Relaxed structures: Tc3Sc on amorphous SiO2

The learned potential PET-MAD made the oxide and the electrode by melting and quenching. DFT then relaxed the atoms toward forces of 0.1 eV/Å.

A periodic stack of oxide and electrode (O68Sc18Si34Tc53), relaxed in r2SCAN:
173
Lattice="10.5 0 0 0 10.5 0 0 0 24.5285" pbc="T T T"
O 4.85 9.846 0.501
O 7.452 10.062 0.544
Si 3.404 6.138 0.577
Si 3.532 0.323 0.684
Si 6.231 5.212 0.692
O 8.81 3.028 0.897
O 2.536 4.789 0.917
O 2.261 9.865 0.959
O 4.878 5.912 1.153
Si 10.25 7.302 1.2
O 0.165 5.734 1.272
O 2.783 7.31 1.448
O 8.691 7.341 1.617
O 0.673 3.061 1.735
O 9.52 0.735 1.837
Si 1.187 4.611 1.827
O 3.537 1.401 1.919
Si 7.99 0.165 1.96
O 7.246 5.111 1.969
Si 2.147 8.655 2.012
Si 9.733 2.355 2.108
O 0.583 8.274 2.213
O 7.104 1.479 2.316
O 5.237 3.35 2.497
Si 7.933 6.383 2.695
Si 4.053 2.374 3.089
O 7.803 9.655 3.206
Si 6.378 2.493 3.306
O 3.05 9.133 3.256
O 1.356 4.907 3.416
O 6.746 7.254 3.383
O 9.459 2.568 3.696
O 9.038 6.029 3.836
O 5.172 1.602 4.088
O 3.086 3.188 4.059
Si 7.067 8.615 4.201
O 7.213 3.27 4.399
Si 3.856 9.204 4.642
O 5.553 9.225 4.58
Si 1.981 4.21 4.74
O 0.615 7.38 4.986
Si 9.558 6.912 5.111
Si 8.523 2.475 5.176
O 8.324 8.098 5.252
O 3.42 0.097 5.367
O 3.416 7.826 5.407
O 1.148 3.173 5.679
O 2.351 5.492 5.72
Si 1.912 7.2 6.09
Sc 5.265 0.793 6.206
O 9.566 5.982 6.449
Sc 1.899 1.216 6.545
Tc 8.217 0.863 7.113
Sc 10.435 4.142 7.085
Tc 4.254 8.328 7.42
Tc 7.86 3.285 7.547
Sc 5.177 4.297 7.601
Tc 8.456 8.425 7.557
Tc 7.953 5.817 7.895
Tc 1.734 8.888 7.961
Tc 6.506 9.537 8.08
Tc 10.16 10.178 8.087
Tc 2.633 5.693 8.233
Tc 5.722 6.837 8.594
Sc 0.076 6.98 8.732
Tc 3.688 10.318 8.729
Tc 1.44 1.22 9.136
Tc 3.548 2.703 9.106
Sc 6.155 1.544 9.197
Tc 9.296 2.258 9.213
Tc 1.035 3.688 9.571
Tc 3.437 7.605 9.816
Tc 6.665 4.501 10.006
Tc 9.235 4.777 10.084
Tc 7.864 7.146 10.094
Tc 3.97 5.12 10.248
Tc 5.618 9.236 10.32
Sc 8.59 9.993 10.388
Sc 1.42 9.103 10.826
Tc 1.5 5.991 10.91
Tc 3.617 0.728 11.05
Tc 5.625 6.796 11.229
Tc 8.096 2.528 11.285
Tc 5.298 2.977 11.399
Tc 2.459 3.277 11.536
Tc 9.704 7.154 11.62
Sc 0.409 1.421 11.765
Tc 6.159 0.626 11.973
Tc 10.47 4.473 12.279
Tc 3.334 7.187 12.433
Tc 7.299 8.537 12.442
Tc 4.646 4.883 12.834
Sc 7.657 5.18 12.811
Tc 4.299 9.4 12.851
Tc 10.134 9.403 13.111
Tc 8.367 0.549 13.3
Tc 1.047 7.095 13.381
Tc 2.012 10.063 13.635
Sc 3.907 1.921 13.712
Tc 2.325 4.815 13.671
Tc 6.639 2.415 13.881
Tc 9.311 2.898 13.886
Tc 5.925 7.218 13.857
Tc 1.189 2.488 14.181
Tc 9.109 7.245 14.272
Tc 5.979 10.335 14.467
Tc 5.135 4.475 15.133
Sc 3.558 7.153 15.235
Tc 8.205 9.197 15.245
Sc 10.477 5.043 15.38
Tc 7.594 3.844 15.555
Tc 2.196 0.895 15.687
Tc 2.914 3.809 15.739
Tc 7.406 6.215 15.76
Sc 0.636 8.738 15.786
Sc 9.638 1.122 15.909
Tc 4.099 9.957 16.057
Sc 5.282 1.836 16.549
Tc 6.308 8.346 16.457
Sc 5.71 5.534 17.631
O 6.434 0.952 18.149
Si 5.465 9.866 18.166
Sc 7.746 7.927 18.575
O 8.888 1.855 18.866
O 1.188 1.912 19.22
Si 7.297 1.689 19.312
O 6.555 6.463 19.359
O 3.955 2.542 19.563
O 6.539 3.119 19.579
Si 10.171 2.038 19.867
O 0.823 5.78 19.88
O 5.317 9.797 19.881
Si 2.501 2.152 20.197
O 4.838 4.914 20.331
O 7.696 8.837 20.348
Si 5.136 3.32 20.394
O 10.035 3.52 20.548
O 7.195 0.884 20.703
Si 5.932 6.062 20.786
Si 0.793 4.468 20.913
Si 6.607 9.859 20.93
O 10.087 0.902 20.986
O 2.078 3.487 21.034
O 2.793 0.878 21.134
O 2.696 7.146 21.097
Si 1.152 6.746 21.188
O 5.201 7.239 21.634
O 0.296 8.05 21.566
O 7.042 5.325 21.713
O 5.212 2.847 21.938
O 0.852 5.471 22.214
Si 3.734 7.576 22.253
Si 2.693 0.086 22.537
O 8.611 7.204 22.53
O 3.465 9.156 22.522
Si 10.212 0.576 22.557
O 6.281 9.775 22.574
Si 9.764 8.274 22.822
O 7.67 2.606 22.933
O 9.231 9.813 22.862
O 1.136 10.402 22.857
Si 7.957 5.818 22.964
Si 6.106 2.721 23.283
O 10.072 1.986 23.368
O 9.03 4.663 23.387
O 3.469 6.638 23.557
O 3.252 0.996 23.76
Si 8.942 3.085 23.809
O 5.805 1.385 24.087
Si 6.147 10.312 24.117
O 6.981 6.198 24.183
O 10.463 7.875 24.229
O 5.87 3.908 24.341

A periodic stack of oxide and electrode (O68Sc18Si34Tc53), relaxed in r2SCAN:
173
Lattice="10.5 0 0 0 10.5 0 0 0 26.9863" pbc="T T T"
O 4.808 5.409 0.216
Si 4.737 3.843 0.627
Si 2.977 8.513 0.573
O 6.276 3.348 0.719
O 8.979 3.938 0.744
Si 5.458 6.759 0.836
Si 10.37 4.761 0.954
O 7.435 9.649 1.05
O 4.23 7.736 1.244
O 1.092 3.795 1.421
Si 7.702 3.253 1.488
O 8.036 1.691 1.655
O 2.367 9.47 1.723
O 3.772 3.662 1.925
O 10.11 5.955 2.032
O 6.417 6.365 2.076
Si 7.793 0.199 2.201
O 2.204 1.547 2.273
Si 2.271 3.165 2.351
Si 2.293 0.062 2.911
O 7.474 4.019 2.892
O 9.159 10.201 2.869
O 6.603 0.165 3.296
Si 6.971 5.498 3.339
Si 9.852 6.431 3.562
O 10.164 7.99 3.812
O 1.023 10.248 3.847
O 2.007 3.632 3.87
O 3.54 10.45 3.944
O 8.294 6.216 3.955
Si 10.088 9.569 4.003
O 5.771 5.321 4.371
O 0.392 5.638 4.497
O 3.123 5.853 4.638
Si 1.803 4.922 4.838
Si 6.662 0.543 4.867
O 7.98 1.507 5.052
O 5.303 1.348 5.254
Si 4.61 5.931 5.338
Si 3.906 0.506 5.415
O 4.954 7.515 5.463
O 9.499 9.981 5.496
O 6.709 9.663 5.788
Si 9.234 1.072 6.016
O 0.131 1.851 6.021
O 2.782 1.497 6.052
O 1.677 4.457 6.376
O 4.267 9.821 6.499
O 4.594 4.957 6.632
Si 5.518 8.568 6.6
Si 1.333 1.231 7.133
Sc 3.272 3.409 7.196
Sc 8.316 9.251 7.41
O 8.488 0.996 7.458
Sc 0.487 5.048 8.035
Tc 6.55 7.236 8.371
Tc 0.623 9.749 8.435
Sc 7.476 2.66 8.51
Sc 4.297 10.458 8.623
Tc 5.213 4.784 8.745
Tc 1.403 7.419 9.216
Tc 9.214 7.37 9.346
Tc 1.879 1.902 9.39
Tc 4.27 7.744 9.353
Tc 9.322 0.475 9.583
Tc 4.541 2.741 9.628
Tc 8.241 5.163 9.636
Tc 3.015 5.287 9.751
Tc 7.074 9.019 9.812
Tc 10.372 3.252 10.046
Tc 2.238 9.87 10.148
Tc 6.349 1.036 10.258
Tc 0.363 5.763 10.791
Sc 5.88 6.464 10.971
Tc 0.127 8.784 11.204
Tc 8.327 2.565 11.256
Tc 2.758 7.487 11.418
Tc 0.353 0.987 11.535
Tc 2.342 3.402 11.541
Tc 5.947 3.703 11.483
Sc 5.034 9.414 11.537
Tc 3.697 1.314 11.68
Tc 8.352 10.276 11.723
Tc 8.374 5.215 12.046
Tc 8.515 7.764 12.006
Tc 3.622 5.435 12.406
Tc 6.297 1.37 12.737
Tc 10.383 3.682 12.654
Tc 2.184 9.633 12.695
Sc 0.857 6.735 13.464
Tc 4.552 3.297 13.631
Tc 6.098 5.77 13.623
Tc 7.442 3.606 13.804
Sc 9.054 1.43 13.94
Sc 1.695 1.565 13.926
Tc 9.945 9.138 13.874
Tc 1.947 4.266 14.024
Sc 4.098 7.851 13.974
Sc 6.913 9.491 14.094
Tc 4.174 0.344 14.174
Tc 8.34 6.762 14.459
Tc 9.653 4.726 14.902
Tc 1.975 9.171 15.123
Tc 6.087 1.688 15.298
Tc 3.842 5.535 15.267
Tc 6.31 4.48 15.827
Tc 5.886 6.946 16.041
Tc 10.081 10.31 16.023
Tc 10.493 7.482 16.075
Tc 0.727 2.777 16.212
Tc 1.352 5.27 16.222
Tc 7.796 8.472 16.212
Tc 8.585 2.823 16.32
Sc 3.641 3.029 16.285
Tc 2.088 0.69 16.569
Tc 2.785 7.391 16.573
Sc 4.801 9.684 16.593
Tc 7.867 0.469 16.657
Sc 8.599 5.782 17.346
Tc 1.264 9.188 17.749
Sc 6.647 2.716 17.968
Sc 10.33 1.42 18.339
Sc 9.067 8.74 18.493
O 9 6.731 19.171
Si 0.84 8.889 20.064
O 0.529 2.105 20.402
O 10.323 4.809 20.439
Si 9.763 6.358 20.547
O 9.659 9.54 20.582
O 0.481 7.406 20.85
O 1.718 10.053 20.954
Si 10.253 3.392 21.182
O 8.739 2.863 21.275
Si 1.249 0.988 21.491
O 8.595 6.352 21.694
O 6.197 2.605 21.78
O 7.93 0.42 22.024
O 2.403 1.929 22.142
Si 9.333 10.089 22.084
Si 7.688 1.997 22.156
O 3.4 7.264 22.421
O 0.004 0.656 22.504
O 6.239 7.454 22.526
O 0.455 3.537 22.643
O 2.843 4.643 22.641
Si 7.449 6.383 22.821
Si 2.022 3.283 22.992
O 6.7 4.967 22.969
Si 6.264 3.453 23.222
O 9.246 8.94 23.192
Si 4.798 7.586 23.259
Si 3.057 6.025 23.472
O 7.586 2.573 23.699
O 4.678 9.014 23.977
O 4.958 3.323 24.12
O 8.179 6.791 24.212
O 4.494 6.293 24.261
O 2.371 2.935 24.527
O 1.87 6.17 24.552
Si 9.047 8.113 24.567
O 4.062 0.928 24.729
Si 3.866 2.495 24.988
O 10.456 7.736 25.228
Si 4.508 9.981 25.255
O 8.259 9.022 25.627
Si 1.026 6.698 25.836
O 5.926 10.116 26.002
O 3.418 9.431 26.303
O 4.02 2.91 26.516
O 0.287 5.444 26.534
Si 6.995 9.076 26.613
O 6.36 7.586 26.751
O 1.912 7.446 26.968

A periodic stack of oxide and electrode (O68Sc18Si34Tc53), relaxed in r2SCAN:
173
Lattice="10.5 0 0 0 10.5 0 0 0 27.2421" pbc="T T T"
Si 8.445 7.089 0.814
O 2.205 0.222 1.026
O 6.973 7.755 1.008
Si 5.038 1.178 1.148
Si 5.648 8.69 1.093
O 5.936 10.316 1.104
O 5.63 2.705 1.452
O 8.763 5.636 1.484
O 9.519 8.059 1.52
O 10.46 10.374 2.015
O 0.857 5.255 2.269
Si 1.384 0.553 2.362
O 3.269 3.925 2.44
O 4.078 1.326 2.503
O 4.895 8.392 2.481
Si 4.513 2.917 2.689
Si 9.78 5.225 2.706
O 3.107 6.495 2.679
Si 9.69 9.146 2.663
O 0.952 2.057 2.77
Si 2.305 5.13 3.014
O 9.505 3.734 3.251
O 8.28 9.646 3.295
Si 4.164 7.385 3.501
O 2.136 10.394 3.622
Si 10.371 2.54 3.909
O 9.435 6.236 3.92
O 0.069 8.676 3.94
O 5.178 3.217 4.117
O 5.246 6.44 4.238
O 9.235 1.431 4.257
Si 8.305 0.164 4.559
O 2.064 5.012 4.613
O 3.359 8.256 4.602
O 6.746 0.47 4.822
Si 2.751 9.701 4.917
O 0.747 2.859 5.229
O 3.977 0.127 5.536
Si 9.071 6.269 5.501
Si 10.443 8.91 5.532
O 7.483 6.575 5.622
Si 4.868 3.346 5.715
Si 5.902 6.255 5.72
O 9.115 9.905 5.831
Si 5.549 0.49 5.925
Si 1.8 3.975 5.919
O 3.286 3.216 5.995
O 1.441 9.499 5.955
O 5.567 4.726 6.206
O 9.994 7.495 6.167
O 9.48 4.955 6.278
O 5.505 2.023 6.444
O 5.205 7.343 6.674
O 6.099 9.895 7.01
Si 5.343 8.538 7.831
O 3.743 9.086 7.805
Sc 10.374 4.92 7.995
Sc 2.805 0.447 8.248
Sc 8.149 9.91 8.288
Tc 0.006 1.152 8.805
Sc 2.452 7.855 8.802
Tc 8.846 2.833 9.189
Tc 2.468 3.851 9.254
Tc 6.832 7.375 9.441
Tc 9.466 7.671 9.603
Tc 5.406 4.486 9.704
Tc 7.863 5.024 9.692
Tc 0.538 9.519 9.953
Tc 5.884 0.001 10.053
Tc 6.632 2.299 10.161
Tc 3.993 2.351 10.196
Tc 3.474 5.812 10.531
Tc 0.898 6.338 10.493
Tc 1.325 1.783 10.582
Tc 3.358 10.386 10.859
Tc 10.229 3.967 11.037
Tc 4.687 8.14 10.977
Tc 7.378 8.862 11.136
Sc 9.026 0.809 11.334
Tc 6.054 5.903 11.614
Tc 2.138 4.076 11.77
Tc 2.263 8.049 11.787
Tc 7.893 3.531 11.9
Sc 8.713 6.46 11.948
Tc 10.237 8.578 12.31
Sc 5.83 0.538 12.544
Tc 1.279 10.429 12.547
Sc 5.019 3.55 12.605
Tc 3.057 1.692 12.735
Tc 0.215 2.397 13.035
Tc 0.86 5.986 13.044
Tc 5.968 7.989 13.206
Sc 3.742 6.298 13.604
Tc 8.021 9.324 13.613
Tc 3.759 9.57 13.553
Tc 7.106 5.383 13.813
Tc 9.621 4.474 13.87
Tc 9.985 0.022 14.418
Tc 2.527 3.834 14.36
Sc 7.816 2.171 14.507
Tc 1.864 1.022 14.947
Sc 9.49 7.36 14.891
Sc 1.752 8.443 14.859
Tc 4.487 1.688 14.971
Tc 5.888 9.775 15.202
Tc 6.842 7.249 15.506
Sc 5.375 4.302 15.631
Tc 0.073 2.764 15.679
Tc 0.88 5.28 15.692
Tc 4.453 7.669 15.967
Tc 8.478 4.978 16.199
Tc 8.236 9.794 16.311
Tc 3.552 10.326 16.36
Tc 2.574 2.925 16.55
Tc 6.228 1.162 16.732
Tc 8.892 1.79 16.928
Tc 0.638 7.093 17.226
Sc 0.47 10.391 17.168
Sc 3.183 5.493 17.338
Tc 2.771 8.392 17.519
Tc 7.107 3.489 17.614
Tc 8.741 7.65 17.589
Tc 6.761 6.03 17.655
Tc 4.735 2.743 17.762
Sc 5.866 8.878 18.044
Sc 10.218 4.363 18.09
Sc 8.016 0.506 18.986
Si 9.656 8.317 19.753
O 6.714 9.697 19.869
O 9.701 10.133 20.152
O 5.857 7.352 20.398
O 0.59 8.03 20.56
O 8.493 7.967 20.93
Si 6.964 8.495 20.919
O 4.214 5.222 20.965
O 1.651 5.668 21.004
O 3.259 7.692 21.043
Si 4.606 6.787 21.274
O 0.113 1.767 21.353
Si 1.705 7.261 21.391
O 2.326 3.231 21.545
Si 10.081 0.249 21.618
Si 2.822 4.761 21.694
Si 0.976 2.751 22.321
O 6.552 8.918 22.43
O 0.539 9.884 22.647
O 8.828 0.164 22.707
O 0.117 4.053 22.816
O 5.057 6.87 22.831
O 1.556 7.323 23.024
O 2.983 5.165 23.267
O 1.379 1.939 23.65
Si 5.925 8 23.602
Si 9.833 9.893 23.801
Si 2.213 6.322 24.136
Si 10.344 4.598 24.345
O 9.109 5.653 24.309
O 9.421 8.435 24.352
O 7.075 7.285 24.471
O 4.964 8.87 24.559
O 1.074 5.487 24.932
Si 8.62 7.102 24.886
O 10.159 0.45 25
Si 0.563 1.815 25.049
O 10.208 3.209 25.221
O 3.086 7.158 25.215
Si 3.869 8.506 25.701
O 2.818 9.735 25.876
O 1.683 1.651 26.184
O 8.756 7.032 26.482
Si 2.714 0.574 26.794
O 4.196 1.202 26.997
O 4.668 8.3 27.096
